Relaxed structures from a DFT study of interstitial O near the interface of amorphous SiO2 on amorphous InGaZnO4

They can include metastable forms and reference structures, such as a clean host or a free molecule. Learned potentials proposed many of the starting structures, and made any amorphous part.

A periodic cell (Ga20In20O151Si35Zn20), relaxed in r2SCAN:
246
Lattice="11 0 0 0 11 0 0 0 26.3236" pbc="T T T"
O 4.761 10.314 0.078
O 7.655 10.035 0.158
O 6.669 1.942 0.423
Si 9.302 10.309 0.422
O 1.552 7.493 0.544
O 4.618 3.818 0.55
Zn 0.454 5.797 0.591
Ga 6.286 0.192 0.745
Zn 8.734 2.332 0.751
O 2.176 2.523 0.754
O 2.109 10.457 0.843
In 5.413 5.832 0.941
O 9.553 6.065 0.958
O 6.679 7.491 1.137
O 9.476 0.677 1.187
O 9.992 9.077 1.236
In 8.656 7.577 1.929
Ga 0.943 8.744 1.929
Zn 3.003 3.917 1.998
In 1.911 1.038 2.235
O 1.073 4.768 2.212
O 9.008 3.421 2.317
O 6.077 10.803 2.505
O 4.329 5.431 2.696
Zn 4.637 9.407 2.721
Ga 10.704 3.665 2.922
O 2.724 8.483 2.853
O 10.963 7.498 3.1
O 6.022 2.87 3.184
O 0.75 10.275 3.166
O 3.53 10.959 3.343
O 0.465 2.065 3.362
O 3.155 2.569 3.459
Zn 7.881 2.522 3.564
O 8.171 8.569 3.695
Ga 5.584 4.54 3.805
Zn 3.685 7.018 3.761
O 7.039 5.667 3.937
Zn 0.824 5.951 3.935
Zn 7.428 10.321 3.881
In 5.057 1.231 4.027
Ga 2.266 9.874 4.176
O 8.561 0.855 4.301
O 5.153 8.241 4.263
O 10.413 4.58 4.565
In 10.653 0.642 4.671
In 9.975 8.216 4.808
Zn 6.847 7.433 4.902
O 2.446 6.163 4.952
Ga 2.577 2.239 5.19
O 6.167 10.899 5.292
O 1.772 0.586 5.408
In 8.432 4.973 5.397
O 4.793 4.61 5.467
O 7.318 3.185 5.601
O 2.674 9.034 5.724
O 10.578 9.878 5.79
O 4.279 1.916 5.932
O 8.619 6.991 5.883
Zn 5.041 9.335 5.978
O 0.215 7.039 6.116
O 10.142 1.894 6.333
O 1.899 3.585 6.302
Ga 3.185 5.009 6.3
In 7.955 1.266 6.399
Zn 10.9 3.688 6.375
Ga 1.917 7.553 6.533
Ga 5.657 3.533 6.754
O 6.226 7.955 6.943
O 9.464 4.8 7.316
In 2.015 10.514 7.268
O 3.038 6.413 7.46
Ga 10.017 6.657 7.515
O 8.17 10.527 7.517
O 6.16 1.85 7.624
O 4.261 10.162 7.583
Ga 4.533 0.982 7.673
O 6.614 4.935 7.675
Zn 10.046 9.86 7.669
O 4.035 3.933 7.917
Ga 7.526 8.841 7.894
O 2.77 1.288 8.219
O 1.59 8.642 8.19
O 9.229 8.149 8.307
Zn 10.391 1.688 8.36
Zn 5.667 6.618 8.369
O 0.341 0.022 8.477
O 8.516 2.237 8.468
Ga 2.421 3.064 8.451
Ga 7.98 4.045 8.612
O 0.581 3.283 8.749
O 0.371 6.184 8.788
Ga 6.851 1.464 9.42
In 2.293 6.98 9.413
O 4.364 7.635 9.496
O 6.843 9.067 9.607
O 5.059 0.717 9.69
Ga 10.781 4.7 9.663
In 4.77 9.616 9.744
O 6.645 3.3 9.931
Zn 4.865 4.126 9.857
O 8.948 4.918 9.944
Zn 0.941 9.657 9.983
O 3.151 3.057 10.25
O 6.262 6.078 10.439
O 3.468 5.577 10.59
O 2.854 10.124 10.731
O 10.313 10.322 10.834
O 7.692 0.688 10.869
In 3.152 1.135 10.944
In 8.374 9.596 10.893
O 1.388 8.016 11.1
Ga 7.917 5.851 11.227
O 0.534 4.984 11.329
Ga 4.769 6.736 11.328
O 9.768 2.534 11.401
Zn 2.363 4.276 11.528
O 8.954 7.309 11.658
Ga 10.563 0.901 11.786
In 7.737 2.676 11.807
O 1.266 1.597 11.925
O 4.755 8.5 12.044
O 5.707 2.51 12.342
In 0.139 6.911 12.351
Zn 10.566 3.844 12.608
O 7.603 4.653 12.597
In 2.691 8.942 12.724
O 7.564 9.462 12.812
O 3.599 1.11 13.03
O 4.557 5.72 13.085
O 9.917 0.066 13.374
O 2.176 6.87 13.398
Si 5.1 1.534 13.523
O 2.437 4.169 13.455
Ga 5.749 9.196 13.527
O 5.918 0.128 13.646
Zn 7.897 0.212 13.635
O 10.213 5.507 13.638
Zn 8.504 7.895 13.556
O 10.398 8.4 13.679
O 1.359 10.181 13.745
In 1.882 2.017 13.945
In 5.947 4.218 13.897
Si 3.1 5.621 13.897
O 8.198 2.095 13.979
O 10.839 2.684 14.134
Si 10.821 9.901 14.118
O 6.64 7.761 14.409
O 4.064 9.21 14.503
O 5.094 2.525 14.775
Si 9.438 2.54 14.952
Si 9.733 5.44 15.181
O 8.642 6.644 15.425
O 9.046 4.017 15.508
O 6.338 5.301 15.537
O 3.398 5.634 15.489
Si 6.986 6.731 15.63
O 10.342 10.035 15.677
O 2.147 2.035 15.912
O 0.02 5.628 16.124
Si 4.031 9.686 16.07
O 9.677 1.544 16.198
O 5.358 10.583 16.275
O 2.716 10.517 16.482
O 7.873 10.732 16.491
Si 9.474 0 16.635
Si 3.574 5.094 17.01
Si 2.463 1.018 17.088
O 4.407 3.735 17.061
O 6.621 7.4 17.053
O 4.186 8.452 17.09
Si 6.489 0.166 17.248
O 6.307 1.768 17.393
O 2.077 4.888 17.625
Si 0.567 5.465 17.622
Si 4.954 2.508 17.926
Si 5.222 7.492 17.873
O 3.773 1.404 17.981
O 4.413 6.104 17.969
O 1.232 1.002 18.133
O 0.577 6.967 18.237
O 9.924 10.756 18.159
O 10.568 4.536 18.508
O 6.419 10.524 18.738
Si 10.921 0.722 18.998
O 10.052 2.056 19.291
O 5.688 8.066 19.327
O 5.325 3.05 19.416
O 2.593 8.093 19.583
Si 1.15 7.36 19.678
Si 10.313 3.563 19.774
Si 5.824 9.59 19.906
O 0.354 0.031 20.381
O 0.144 8.386 20.422
O 4.303 9.95 20.356
O 3.079 3.944 20.456
O 1.339 6.012 20.542
O 0.613 3.511 20.72
Si 4.665 3.795 20.668
O 9.084 4.077 20.725
O 5.206 5.313 20.858
Si 3.301 8.794 20.868
Si 1.749 4.563 21.102
Si 0.59 9.71 21.255
O 6.684 9.751 21.262
O 4.011 7.62 21.744
O 2.134 9.524 21.717
O 4.944 2.95 22.018
Si 4.969 6.36 22.064
Si 8.798 3.882 22.305
O 6.445 6.898 22.387
O 7.525 2.931 22.535
O 10.718 9.836 22.582
O 1.888 4.744 22.697
O 8.876 7.908 22.678
Si 6.672 10.292 22.808
O 6.035 0.775 22.933
Si 6.076 2.377 23.008
O 10.124 3.348 23.056
O 8.477 5.312 23.07
Si 7.814 6.807 23.181
O 8.247 10.448 23.19
O 4.348 5.532 23.338
Si 9.389 9.329 23.28
O 5.949 9.288 23.824
Si 2.891 5.056 23.91
O 5.742 2.893 24.512
Si 10.545 3.389 24.627
O 2.928 3.683 24.783
O 2.359 6.343 24.756
O 7.578 6.938 24.788
O 0.711 2.306 24.891
O 9.762 8.967 24.852
O 2.995 0.926 25.149
O 2.827 9.093 25.106
O 10.889 4.896 25.18
O 10.108 10.359 25.292
O 9.12 3.133 25.399
Si 2.237 2.36 25.46
In 8.705 5.286 25.61
In 6.214 8.472 25.646
Si 2.754 7.582 25.734
Si 3.156 10.481 25.924
Si 5.913 3.248 26.079
O 4.309 7.298 26.211
O 6.872 4.572 26.294

A periodic cell (Ga20In20O151Si35Zn20, charge -1, net moment 1 μB), relaxed in r2SCAN:
246
Lattice="11 0 0 0 11 0 0 0 26.3236" pbc="T T T"
Si 9.323 9.976 0.016
O 4.747 10.18 0.031
O 10.026 0.393 0.072
O 7.638 9.972 0.109
O 4.348 4.221 0.318
O 6.8 4.337 0.327
O 5.413 1.848 0.442
Zn 9.302 2.03 0.455
Zn 0.417 5.784 0.565
O 1.531 7.461 0.552
Ga 6.261 0.216 0.746
O 2.116 2.465 0.652
O 2.132 10.352 0.831
In 5.434 5.896 1.041
O 9.525 6.018 1.031
O 7.606 1.47 1.159
O 6.709 7.504 1.171
O 9.987 9.052 1.2
Zn 3.028 3.942 1.866
Ga 0.935 8.763 1.895
O 9.408 3.205 1.995
In 8.671 7.584 1.967
In 1.984 1.001 2.157
O 1.172 4.804 2.19
O 5.988 10.676 2.494
Zn 4.55 9.366 2.688
O 4.375 5.432 2.776
Zn 7.938 2.35 2.927
Ga 10.876 3.647 2.91
O 2.689 8.465 2.887
O 10.944 7.522 3.102
O 0.727 10.31 3.116
O 6.13 2.898 3.241
O 3.255 2.573 3.307
O 3.488 10.951 3.361
O 0.684 2.096 3.501
O 8.168 8.58 3.73
Zn 3.694 7.008 3.801
Zn 7.408 10.337 3.82
In 5.066 1.245 3.917
Ga 5.627 4.532 3.863
O 7.083 5.671 3.916
Zn 0.845 5.987 3.891
O 8.577 0.897 4.142
Ga 2.208 9.887 4.192
O 5.15 8.243 4.286
O 10.425 4.57 4.502
In 10.633 0.647 4.656
In 9.96 8.201 4.83
Zn 6.849 7.416 4.909
Ga 2.483 2.232 4.992
O 2.424 6.174 4.971
In 8.466 4.92 5.339
O 6.197 10.976 5.275
O 1.744 0.557 5.401
O 4.803 4.66 5.51
O 2.635 9.025 5.731
O 4.195 1.907 5.783
O 7.256 3.271 5.769
O 10.596 9.874 5.77
O 8.618 6.942 5.888
Zn 5.063 9.349 5.942
O 0.196 7.038 6.137
O 1.869 3.56 6.18
In 7.866 1.3 6.282
O 10.07 1.904 6.291
Ga 3.147 4.97 6.294
Zn 10.9 3.675 6.363
Ga 1.906 7.534 6.533
Ga 5.668 3.617 6.818
O 6.229 7.97 6.935
O 9.453 4.785 7.315
In 1.973 10.506 7.255
Ga 4.463 1.006 7.425
O 8.169 10.555 7.412
O 2.978 6.368 7.478
Ga 9.98 6.651 7.513
O 4.285 10.181 7.538
O 6.057 1.857 7.644
Zn 10.028 9.884 7.635
O 6.553 4.987 7.817
O 3.973 3.901 7.899
Ga 7.523 8.888 7.852
O 2.782 1.255 8.188
O 1.6 8.649 8.217
Zn 10.306 1.679 8.318
O 9.214 8.176 8.286
Zn 5.708 6.685 8.433
O 0.307 0.043 8.467
O 8.447 2.231 8.457
Ga 2.399 3.007 8.469
Ga 7.969 4.04 8.609
O 0.562 3.272 8.698
O 0.33 6.201 8.814
Ga 6.76 1.465 9.424
In 2.288 6.961 9.419
O 4.351 7.654 9.512
O 6.835 9.11 9.562
Ga 10.782 4.684 9.651
In 4.742 9.645 9.694
O 5.039 0.695 9.834
Zn 4.835 4.12 9.824
O 6.607 3.3 9.956
O 8.95 4.874 9.963
Zn 0.946 9.643 9.978
O 3.123 3.033 10.255
O 6.306 6.162 10.484
O 3.507 5.561 10.594
O 7.701 0.703 10.842
O 2.827 10.116 10.755
O 10.327 10.303 10.847
In 8.366 9.626 10.851
In 3.204 1.119 10.996
O 1.399 7.989 11.109
Ga 7.943 5.841 11.243
O 0.556 4.953 11.318
O 9.793 2.503 11.411
Ga 4.784 6.74 11.352
Zn 2.388 4.267 11.546
O 8.997 7.287 11.664
Ga 10.6 0.879 11.798
In 7.753 2.67 11.785
O 1.298 1.578 11.971
O 4.75 8.49 12.079
In 0.145 6.888 12.345
O 5.735 2.497 12.391
Zn 10.599 3.81 12.605
O 7.624 4.635 12.604
In 2.696 8.928 12.727
O 7.565 9.458 12.772
O 3.624 1.099 13.093
O 4.579 5.708 13.102
O 9.939 0.045 13.385
O 2.192 6.851 13.408
O 2.465 4.155 13.48
Zn 8.521 7.909 13.531
Ga 5.761 9.191 13.537
Zn 7.924 0.206 13.604
Si 5.13 1.524 13.573
O 10.234 5.475 13.63
O 5.95 0.117 13.684
O 10.415 8.378 13.694
O 1.376 10.154 13.78
In 5.976 4.207 13.91
Si 3.124 5.614 13.915
In 1.904 2.003 13.996
O 8.226 2.083 13.985
Si 10.834 9.878 14.136
O 10.865 2.671 14.152
O 6.693 7.787 14.436
O 4.087 9.199 14.532
O 5.119 2.522 14.819
Si 9.462 2.523 14.963
Si 9.766 5.423 15.176
O 8.682 6.626 15.433
O 9.078 4.004 15.522
O 6.358 5.316 15.539
O 3.428 5.644 15.507
Si 7.032 6.734 15.643
O 10.337 10.012 15.69
O 2.079 1.98 15.984
O 0.071 5.621 16.096
Si 4.062 9.677 16.094
O 9.699 1.525 16.211
O 5.366 10.609 16.292
O 2.736 10.483 16.523
O 7.881 10.734 16.527
Si 9.485 10.984 16.654
Si 3.611 5.117 17.031
Si 2.464 0.971 17.149
O 4.407 3.736 17.081
O 6.685 7.393 17.078
O 4.253 8.453 17.119
Si 6.496 0.18 17.271
O 6.319 1.783 17.416
Si 0.586 5.468 17.607
O 2.113 4.942 17.651
Si 4.958 2.512 17.948
Si 5.29 7.496 17.903
O 3.787 1.399 18
O 4.476 6.108 17.988
O 0.524 6.961 18.243
O 9.943 10.716 18.171
O 1.285 0.888 18.256
O 10.598 4.49 18.443
O 6.409 10.542 18.759
Si 10.919 0.663 19.055
O 10.075 2.025 19.266
O 5.321 3.052 19.437
O 5.745 8.078 19.358
O 2.547 8.093 19.564
Si 10.337 3.539 19.724
Si 1.111 7.35 19.683
Si 5.825 9.611 19.937
O 4.282 9.925 20.342
O 3.108 3.975 20.523
O 1.321 5.999 20.53
O 0.106 8.354 20.454
O 0.229 10.989 20.483
O 9.089 4.074 20.626
O 0.643 3.492 20.663
Si 4.695 3.799 20.706
O 5.268 5.309 20.875
Si 3.272 8.777 20.851
Si 1.739 4.562 21.116
Si 0.544 9.658 21.327
O 6.661 9.849 21.291
O 3.973 7.586 21.709
O 2.115 9.512 21.707
O 4.981 2.938 22.041
Si 4.955 6.354 22.072
Si 8.79 3.914 22.211
O 7.57 2.895 22.454
O 6.383 6.944 22.471
O 1.822 4.763 22.713
O 10.751 9.695 22.709
O 8.799 7.916 22.835
O 10.16 3.454 22.934
O 8.41 5.321 22.928
Si 6.712 10.343 22.856
Si 6.134 2.429 23.049
O 6.071 0.82 23.085
O 8.304 10.503 23.172
O 4.303 5.492 23.303
Si 7.759 6.763 23.258
Si 9.371 9.32 23.417
O 6.028 9.287 23.836
Si 2.885 4.965 23.911
O 5.884 3.102 24.508
Si 10.532 3.467 24.511
O 2.949 3.495 24.618
O 0.657 2.33 24.775
O 2.39 6.194 24.861
O 7.483 6.739 24.869
O 9.648 9.133 24.987
O 2.885 0.789 25.081
O 2.778 8.989 25.058
O 9.086 3.132 25.23
O 10.839 4.916 25.186
Si 2.176 2.252 25.359
In 6.166 8.478 25.681
In 8.561 5.112 25.818
Si 2.751 7.506 25.759
Si 3.154 10.369 25.879
Si 5.612 3.305 26.107
O 4.301 7.32 26.27

A periodic cell (Ga20In20O151Si35Zn20, net moment 2 μB), relaxed in r2SCAN:
246
Lattice="11 0 0 0 11 0 0 0 26.3236" pbc="T T T"
Si 9.317 9.986 0.017
O 10.027 0.399 0.094
O 7.63 9.986 0.113
O 4.717 10.184 0.079
O 4.341 4.231 0.312
O 6.796 4.344 0.329
Zn 9.302 2.044 0.439
O 5.409 1.863 0.473
Zn 0.404 5.802 0.549
O 2.069 2.481 0.642
O 1.526 7.469 0.559
Ga 6.263 0.229 0.742
O 2.088 10.345 0.83
In 5.437 5.907 1.022
O 9.514 6.016 1.047
O 7.613 1.481 1.165
O 6.705 7.522 1.182
O 9.979 9.06 1.204
Zn 3.021 3.96 1.824
Ga 0.926 8.795 1.881
O 9.448 3.177 2.016
In 8.667 7.594 1.98
In 1.958 1.015 2.134
O 1.177 4.832 2.194
O 5.989 10.705 2.501
Zn 4.532 9.394 2.642
O 4.396 5.46 2.775
Zn 7.957 2.357 2.924
Ga 10.891 3.679 2.927
O 2.669 8.491 2.895
O 10.937 7.556 3.114
O 0.714 10.349 3.132
O 3.263 2.593 3.243
O 6.172 2.943 3.273
O 3.472 10.975 3.331
O 0.724 2.146 3.567
In 5.052 1.288 3.833
Zn 3.7 7.032 3.774
O 8.17 8.6 3.759
Zn 7.376 10.348 3.844
Ga 5.647 4.58 3.867
O 7.112 5.709 3.949
Zn 0.867 6.029 3.862
O 8.575 0.899 4.162
Ga 2.212 9.916 4.193
O 5.152 8.274 4.258
O 10.433 4.611 4.518
In 10.639 0.663 4.672
In 9.972 8.235 4.845
Ga 2.438 2.271 4.914
Zn 6.85 7.446 4.912
O 2.429 6.218 4.97
O 6.144 0.035 5.288
O 1.764 0.578 5.413
In 8.487 4.963 5.367
O 4.823 4.724 5.519
O 4.184 1.985 5.685
O 2.67 9.066 5.745
O 7.28 3.317 5.83
O 10.61 9.901 5.809
Zn 5.029 9.33 5.922
O 8.644 6.983 5.955
O 1.882 3.582 6.156
O 0.208 7.088 6.168
In 7.859 1.324 6.251
O 10.067 1.938 6.301
Ga 3.147 4.996 6.281
Zn 10.92 3.704 6.352
Ga 1.928 7.564 6.523
Ga 5.67 3.672 6.826
O 6.237 7.981 6.915
Ga 4.486 0.981 7.196
In 1.974 10.536 7.271
O 9.473 4.812 7.362
O 8.16 10.587 7.397
O 2.972 6.386 7.479
Ga 9.986 6.709 7.535
O 6.007 1.879 7.639
O 4.358 10.191 7.558
Zn 10.024 9.944 7.665
Ga 7.52 8.92 7.825
O 3.98 3.935 7.894
O 6.56 5.013 7.857
O 2.894 1.246 8.169
O 1.625 8.684 8.234
Zn 10.317 1.717 8.311
Zn 5.723 6.716 8.436
O 9.212 8.231 8.366
O 0.327 0.09 8.493
O 8.433 2.233 8.477
Ga 2.443 2.984 8.456
Ga 7.997 4.068 8.606
O 0.602 3.286 8.684
O 0.32 6.256 8.851
Ga 6.754 1.528 9.353
In 2.306 6.979 9.417
O 4.366 7.653 9.516
Ga 10.805 4.701 9.62
O 6.854 9.083 9.55
In 4.773 9.643 9.701
Zn 4.841 4.145 9.807
O 6.611 3.315 9.976
O 8.972 4.827 10.01
Zn 0.971 9.641 9.981
O 5.217 0.64 10.079
O 3.159 3.005 10.252
O 6.322 6.17 10.506
O 3.508 5.554 10.592
O 2.851 10.121 10.741
O 7.685 0.671 10.806
In 8.479 9.256 10.813
O 10.299 10.251 10.813
In 3.236 1.111 11.029
O 1.414 7.983 11.13
O 0.561 4.893 11.309
Ga 7.941 5.801 11.264
O 9.721 2.371 11.393
Ga 4.787 6.72 11.367
Zn 2.408 4.24 11.539
O 9.016 7.251 11.652
Ga 10.612 0.794 11.811
In 7.711 2.701 11.825
O 1.288 1.548 11.963
O 4.749 8.466 12.083
O 5.719 2.486 12.415
In 0.208 6.829 12.379
Zn 10.591 3.736 12.548
O 7.607 4.638 12.649
In 2.714 8.915 12.745
O 7.579 9.404 12.711
O 3.625 1.07 13.122
O 4.579 5.68 13.106
O 2.198 6.822 13.417
O 9.946 10.982 13.387
O 2.47 4.123 13.473
Ga 5.771 9.164 13.529
O 5.974 0.084 13.647
Zn 7.947 0.141 13.574
Si 5.138 1.487 13.594
O 10.229 5.42 13.601
Zn 8.536 7.886 13.578
O 10.43 8.33 13.69
O 1.377 10.124 13.787
Si 3.126 5.579 13.923
In 1.896 1.98 14.006
O 8.22 2.032 13.957
In 5.947 4.184 13.962
O 10.846 2.629 14.104
Si 10.842 9.828 14.156
O 6.707 7.782 14.449
O 4.096 9.187 14.527
O 5.139 2.471 14.849
Si 9.453 2.482 14.939
Si 9.766 5.378 15.155
O 8.683 6.589 15.404
O 9.066 3.962 15.492
O 3.434 5.611 15.508
O 6.35 5.31 15.562
Si 7.037 6.721 15.659
O 10.321 9.958 15.697
O 2.064 1.967 15.988
O 0.068 5.582 16.076
Si 4.07 9.671 16.093
O 9.712 1.483 16.176
O 5.366 10.617 16.272
O 2.737 10.47 16.511
O 7.875 10.721 16.523
Si 9.479 10.954 16.655
Si 3.609 5.103 17.044
O 4.403 3.721 17.088
O 6.702 7.381 17.092
O 4.277 8.448 17.113
Si 2.458 0.953 17.152
Si 6.491 0.171 17.272
O 6.318 1.773 17.432
O 2.106 4.937 17.648
Si 0.575 5.457 17.598
Si 5.299 7.485 17.912
O 3.783 1.382 17.997
Si 4.953 2.498 17.962
O 4.478 6.101 17.985
O 0.507 6.954 18.22
O 9.936 10.705 18.171
O 1.279 0.865 18.253
O 10.585 4.483 18.432
O 6.397 10.519 18.75
Si 10.91 0.658 19.055
O 10.068 2.023 19.249
O 5.745 8.063 19.368
O 5.301 3.039 19.451
O 2.527 8.085 19.546
Si 10.323 3.536 19.718
Si 1.086 7.35 19.665
Si 5.812 9.601 19.94
O 4.266 9.912 20.328
O 0.084 8.361 20.431
O 3.094 3.996 20.522
O 1.286 6 20.518
O 0.213 10.994 20.486
O 9.071 4.07 20.614
O 0.629 3.492 20.659
Si 4.677 3.8 20.714
Si 3.251 8.767 20.835
O 5.269 5.303 20.881
Si 1.718 4.571 21.112
Si 0.526 9.654 21.318
O 6.641 9.849 21.296
O 3.949 7.575 21.694
O 2.096 9.501 21.695
O 4.95 2.941 22.054
Si 4.939 6.354 22.069
Si 8.765 3.922 22.199
O 7.546 2.903 22.449
O 6.357 6.962 22.479
O 1.802 4.774 22.711
O 10.736 9.688 22.703
O 8.78 7.92 22.841
O 10.136 3.468 22.925
O 8.383 5.327 22.919
Si 6.695 10.349 22.858
Si 6.115 2.432 23.049
O 6.054 0.825 23.085
O 8.287 10.506 23.177
O 4.287 5.495 23.304
Si 7.737 6.769 23.254
Si 9.357 9.325 23.416
O 6.003 9.305 23.849
Si 2.868 4.97 23.906
O 5.873 3.094 24.517
Si 10.514 3.479 24.497
O 2.93 3.5 24.617
O 0.634 2.337 24.756
O 2.379 6.193 24.87
O 7.466 6.745 24.87
O 9.638 9.146 24.989
O 2.867 0.793 25.098
O 2.769 8.993 25.062
O 9.07 3.145 25.227
O 10.82 4.927 25.181
Si 2.149 2.258 25.348
In 6.163 8.484 25.681
In 8.555 5.13 25.81
Si 2.743 7.508 25.76
Si 3.131 10.37 25.888
Si 5.607 3.31 26.109
O 4.294 7.33 26.273

A periodic cell (Ga20In20O151Si35Zn20, charge -2), relaxed in r2SCAN:
246
Lattice="11 0 0 0 11 0 0 0 26.3236" pbc="T T T"
O 7.651 9.98 0.04
O 5.655 1.713 0.299
O 4.383 4.077 0.344
O 4.486 9.998 0.285
O 6.812 4.281 0.366
Zn 9.42 1.899 0.559
Zn 0.377 5.775 0.591
O 1.505 7.41 0.573
O 2.054 2.439 0.664
O 1.879 10.308 0.828
Ga 6.687 0.375 0.937
In 5.438 5.849 0.954
O 9.504 6.091 1.068
O 6.631 7.536 1.173
O 9.988 9.129 1.184
O 8.169 1.011 1.705
Zn 3.036 3.943 1.855
In 8.619 7.687 1.922
Ga 0.899 8.815 1.861
O 9.458 3.309 1.963
In 1.912 1.006 2.172
O 1.207 4.834 2.203
Zn 4.474 9.466 2.375
O 5.987 10.713 2.511
O 4.408 5.457 2.733
O 2.673 8.503 2.84
Ga 10.896 3.704 2.934
Zn 8.046 2.408 3
O 10.956 7.584 3.101
O 0.702 10.35 3.189
O 3.284 2.61 3.29
O 6.2 2.926 3.251
O 3.464 10.996 3.28
O 0.701 2.157 3.551
Zn 3.747 7.074 3.728
O 8.193 8.673 3.717
Ga 5.659 4.571 3.829
Zn 7.471 10.478 3.79
In 5.081 1.264 3.86
O 7.113 5.717 3.91
Zn 0.884 6.062 3.858
O 5.165 8.312 4.201
Ga 2.251 9.891 4.153
O 8.627 0.969 4.363
O 10.452 4.639 4.522
In 10.684 0.69 4.744
Zn 6.852 7.493 4.828
In 9.985 8.278 4.818
O 2.47 6.248 4.936
Ga 2.506 2.294 4.965
O 6.18 0.036 5.291
In 8.486 4.995 5.342
O 1.814 0.613 5.409
O 4.849 4.725 5.491
O 4.248 2.002 5.736
O 2.673 9.075 5.717
O 7.304 3.339 5.835
O 10.655 9.9 5.846
O 8.641 7.022 5.89
Zn 5.077 9.383 5.859
O 0.223 7.084 6.131
O 1.917 3.623 6.166
Ga 3.185 5.034 6.25
In 7.9 1.359 6.356
O 10.168 1.978 6.367
Zn 10.944 3.753 6.356
Ga 1.939 7.58 6.5
Ga 5.682 3.66 6.809
O 6.235 8.001 6.897
In 2 10.549 7.245
Ga 4.521 1.013 7.292
O 9.472 4.845 7.331
O 3 6.411 7.456
Ga 10.003 6.713 7.505
O 4.332 10.204 7.514
O 8.19 10.593 7.464
O 6.069 1.885 7.685
Zn 10.052 9.94 7.693
Ga 7.535 8.91 7.807
O 4.011 3.962 7.889
O 6.556 5.019 7.854
O 2.875 1.288 8.158
O 1.639 8.69 8.21
Zn 10.37 1.743 8.347
O 9.224 8.217 8.316
Ga 2.462 3.033 8.447
Zn 5.71 6.731 8.395
O 0.366 0.096 8.495
O 8.478 2.247 8.49
Ga 7.994 4.064 8.595
O 0.628 3.326 8.709
O 0.339 6.255 8.824
In 2.305 6.99 9.398
Ga 6.781 1.468 9.472
O 4.367 7.677 9.505
O 6.84 9.103 9.525
Ga 10.805 4.723 9.641
In 4.756 9.67 9.65
Zn 4.88 4.168 9.794
O 5.111 0.678 9.948
O 6.639 3.315 9.969
O 8.968 4.879 9.975
Zn 0.994 9.668 9.966
O 3.177 3.05 10.245
O 6.306 6.169 10.489
O 3.512 5.588 10.58
O 2.85 10.134 10.75
In 8.406 9.556 10.782
O 10.344 10.291 10.808
O 7.764 0.71 10.912
In 3.248 1.136 10.986
O 1.424 8.006 11.11
Ga 7.951 5.867 11.229
O 0.584 4.973 11.311
Ga 4.785 6.758 11.343
O 9.837 2.533 11.383
Zn 2.418 4.274 11.525
O 9.019 7.307 11.631
Ga 10.611 0.884 11.737
In 7.798 2.749 11.766
O 1.317 1.569 11.947
O 4.741 8.482 12.099
In 0.166 6.892 12.332
O 5.774 2.516 12.401
Zn 10.663 3.81 12.602
O 7.632 4.689 12.614
In 2.7 8.943 12.721
O 7.541 9.425 12.687
O 3.648 1.12 13.09
O 4.569 5.704 13.1
O 9.943 0.054 13.321
Zn 7.914 0.247 13.312
O 2.187 6.857 13.415
O 2.453 4.153 13.466
Zn 8.523 7.931 13.508
Ga 5.769 9.204 13.529
Si 5.158 1.535 13.571
O 10.243 5.477 13.618
O 5.969 0.119 13.669
O 10.415 8.387 13.658
O 1.372 10.169 13.782
O 8.236 2.08 13.917
In 5.978 4.219 13.904
Si 3.114 5.61 13.908
In 1.905 1.973 13.979
O 10.872 2.657 14.149
Si 10.818 9.893 14.097
O 6.727 7.829 14.457
O 4.091 9.216 14.534
O 5.148 2.524 14.825
Si 9.448 2.502 14.925
Si 9.76 5.402 15.158
O 8.691 6.613 15.441
O 9.055 3.985 15.479
O 6.345 5.346 15.525
O 3.411 5.635 15.503
Si 7.044 6.75 15.648
O 10.28 10.008 15.636
O 2.086 1.971 15.97
O 0.064 5.563 16.09
Si 4.062 9.682 16.098
O 9.649 1.506 16.182
O 5.354 10.623 16.309
O 2.731 10.477 16.536
O 7.86 10.697 16.627
Si 9.456 10.965 16.638
Si 3.605 5.111 17.025
Si 2.466 0.973 17.147
O 4.411 3.735 17.068
O 6.687 7.391 17.092
O 4.253 8.449 17.115
Si 6.471 0.175 17.319
O 6.319 1.783 17.448
Si 0.57 5.409 17.603
O 2.111 4.923 17.651
Si 5.283 7.49 17.905
O 3.785 1.407 18
Si 4.955 2.521 17.953
O 4.468 6.103 17.981
O 9.995 10.667 18.125
O 1.294 0.91 18.26
O 0.466 6.892 18.255
O 10.604 4.403 18.429
O 6.319 10.552 18.811
Si 10.928 0.621 19.037
O 10.045 1.957 19.259
O 5.298 3.078 19.438
O 5.715 8.067 19.368
O 2.477 8.011 19.589
Si 10.328 3.467 19.721
Si 1.031 7.283 19.703
Si 5.743 9.592 19.971
O 4.186 9.868 20.35
O 0.025 8.304 20.444
O 3.088 4.012 20.522
O 0.234 10.934 20.457
O 9.088 4.01 20.615
O 1.209 5.938 20.569
O 0.639 3.403 20.656
Si 4.672 3.805 20.719
O 5.273 5.3 20.92
Si 3.195 8.709 20.874
Si 1.691 4.509 21.132
Si 0.469 9.601 21.325
O 6.551 9.817 21.342
O 3.914 7.534 21.729
O 2.029 9.421 21.737
O 4.934 2.909 22.032
Si 4.905 6.32 22.128
Si 8.743 3.859 22.196
O 7.531 2.821 22.396
O 6.292 6.937 22.602
O 1.761 4.666 22.73
O 10.63 9.669 22.672
O 8.312 5.267 22.844
O 8.722 7.836 22.823
Si 6.604 10.314 22.911
Si 6.099 2.413 23.042
O 10.086 3.411 22.971
O 6.007 0.81 23.105
O 8.196 10.406 23.237
O 4.223 5.429 23.313
Si 7.705 6.683 23.315
Si 9.286 9.231 23.422
Si 2.823 4.88 23.928
O 5.847 9.31 23.895
O 5.887 3.151 24.471
O 2.932 3.417 24.636
Si 10.456 3.385 24.553
O 0.637 2.298 24.75
O 2.298 6.102 24.871
O 7.497 6.627 24.921
O 9.604 8.983 24.974
O 2.819 0.705 25.147
O 2.651 8.915 25.06
O 10.767 4.843 25.235
O 9.043 3.029 25.312
Si 2.13 2.187 25.376
Si 2.684 7.424 25.749
In 6.023 8.588 25.766
In 8.587 5.04 25.916
Si 2.993 10.266 25.945
O 10.09 0.359 26.052
Si 5.671 3.216 26.096
O 4.251 7.216 26.19
Si 9.36 9.98 26.245
